Relaxed crystal structures

Th2COF2 (P2/m), relaxed in r2SCAN+rVV10:
{"group": "P2/m", "cell": {"a": 6.975, "b": 4.04, "c": 7.149, "beta": 108.95}, "sites": [["Th", "2m", 0.2338, 0, 0.2152], ["Th", "2n", 0.7476, 0.5, 0.2257], ["C", "2m", 0.873, 0, 0.1345], ["O", "2n", 0.3839, 0.5, 0.1386], ["F", "2m", 0.6205, 0, 0.3943], ["F", "2n", 0.1444, 0.5, 0.3978]]}

Th2COF2 (P-4m2), relaxed in r2SCAN+rVV10:
{"group": "P-4m2", "cell": {"a": 4.069, "c": 5.843}, "sites": [["Th", "2g", 0, 0.5, 0.2068], ["C", "1a", 0, 0, 0], ["O", "1b", 0.5, 0.5, 0], ["F", "1c", 0.5, 0.5, 0.5], ["F", "1d", 0, 0, 0.5]]}
